Relaxed surfaces of Hf3Sb (I-4)

Miller indices refer to the conventional cell with roughly a = 11.2 Å, c = 5.7 Å. A slab's termination, or an adsorbate's site, needn't be the most stable one. Unless it was free, the lattice is the bulk crystal's, which may come from another functional.

A (110) slab with H added as an adsorbate (HHf48Sb16), relaxed in r2SCAN with the first 32 atoms held:
65
Lattice="2.8318 7.9218 0 -11.3272 0 0 0 0 29.2685" pbc="T T F"
Sb -7.217 5.999 6.443
Sb -1.553 5.999 6.443
Hf -5.594 3.69 6.619
Hf 0.069 3.69 6.619
Hf -4.35 6.451 6.674
Hf 1.314 6.451 6.674
Hf -9.919 0.912 7.041
Hf -4.255 0.912 7.041
Sb -7.103 1.36 7.122
Sb -1.44 1.36 7.122
Hf -8.725 3.806 7.962
Hf -3.061 3.806 7.962
Hf -8.52 7.102 9.154
Hf -2.857 7.102 9.154
Hf -5.394 5.402 9.252
Hf 0.269 5.402 9.252
Hf -5.419 2.434 9.549
Hf 0.245 2.434 9.549
Hf -8.523 0.762 9.673
Hf -2.86 0.762 9.673
Hf -8.722 4.139 10.939
Hf -3.059 4.139 10.939
Sb -6.91 6.524 11.459
Sb -1.246 6.524 11.459
Sb -7.195 1.925 11.997
Sb -1.532 1.925 11.997
Hf -4.088 6.963 12.034
Hf 1.575 6.963 12.034
Hf -10.02 1.336 12.427
Hf -4.356 1.336 12.427
Hf -5.569 4.193 12.614
Hf 0.094 4.193 12.614
Hf -8.4 3.726 14.16
Hf -2.739 3.726 14.157
Hf -7.19 6.583 14.339
Hf -1.527 6.584 14.338
Hf -6.919 0.956 14.735
Hf -1.259 0.956 14.734
Sb -4.364 5.996 14.772
Sb 1.296 5.996 14.77
Sb -9.746 1.393 15.311
Sb -4.08 1.394 15.309
Hf -5.88 3.779 15.829
Hf -0.221 3.779 15.831
Hf -5.705 7.153 17.092
Hf -0.035 7.157 17.096
Hf -8.255 5.495 17.197
Hf -2.581 5.479 17.206
Hf -8.191 2.512 17.485
Hf -2.556 2.51 17.507
Hf -5.679 0.812 17.625
Hf -0.03 0.807 17.63
Hf -5.902 4.114 18.849
Hf -0.252 4.1 18.819
Sb -4.236 6.565 19.574
Sb 1.423 6.564 19.598
Hf -7.059 7.005 19.763
Hf -1.401 6.978 19.754
Hf -7.245 1.438 20.086
Hf -1.564 1.46 20.103
Hf -8.512 4.167 20.066
Hf -2.787 4.209 20.14
Sb -4.439 1.9 20.394
Sb -10.111 1.88 20.456
H -6.809 5.102 20.509

A (110) slab with H added as an adsorbate (HHf48Sb16), relaxed in r2SCAN with the first 32 atoms held:
65
Lattice="2.8318 7.9218 0 -11.3272 0 0 0 0 29.2685" pbc="T T F"
Sb -7.217 5.999 6.443
Sb -1.553 5.999 6.443
Hf -5.594 3.69 6.619
Hf 0.069 3.69 6.619
Hf -4.35 6.451 6.674
Hf 1.314 6.451 6.674
Hf -9.919 0.912 7.041
Hf -4.255 0.912 7.041
Sb -7.103 1.36 7.122
Sb -1.44 1.36 7.122
Hf -8.725 3.806 7.962
Hf -3.061 3.806 7.962
Hf -8.52 7.102 9.154
Hf -2.857 7.102 9.154
Hf -5.394 5.402 9.252
Hf 0.269 5.402 9.252
Hf -5.419 2.434 9.549
Hf 0.245 2.434 9.549
Hf -8.523 0.762 9.673
Hf -2.86 0.762 9.673
Hf -8.722 4.139 10.939
Hf -3.059 4.139 10.939
Sb -6.91 6.524 11.459
Sb -1.246 6.524 11.459
Sb -7.195 1.925 11.997
Sb -1.532 1.925 11.997
Hf -4.088 6.963 12.034
Hf 1.575 6.963 12.034
Hf -10.02 1.336 12.427
Hf -4.356 1.336 12.427
Hf -5.569 4.193 12.614
Hf 0.094 4.193 12.614
Hf -8.4 3.733 14.148
Hf -2.741 3.727 14.153
Hf -7.195 6.59 14.335
Hf -1.528 6.582 14.343
Hf -6.916 0.959 14.737
Hf -1.251 0.957 14.733
Sb -4.37 5.995 14.764
Sb 1.298 5.995 14.774
Sb -9.73 1.406 15.316
Sb -4.072 1.39 15.307
Hf -5.891 3.772 15.832
Hf -0.236 3.783 15.83
Hf -5.681 7.149 17.095
Hf -0.021 7.154 17.103
Hf -8.24 5.496 17.227
Hf -2.597 5.503 17.219
Hf -2.581 2.531 17.515
Hf -5.673 0.845 17.618
Hf -0.027 0.827 17.603
Hf -8.218 2.514 17.56
Hf -0.241 4.143 18.8
Hf -5.862 4.191 18.751
Sb 1.405 6.534 19.69
Sb -4.251 6.597 19.652
Hf -7.082 7.029 19.727
Hf -1.411 7.018 19.727
Hf -1.546 1.458 20.075
Hf -7.224 1.481 20.2
Sb -10.096 1.954 20.224
Hf -8.353 4.208 20.227
Hf -2.762 4.247 20.161
Sb -4.396 1.948 20.285
H -7.502 2.955 21.481
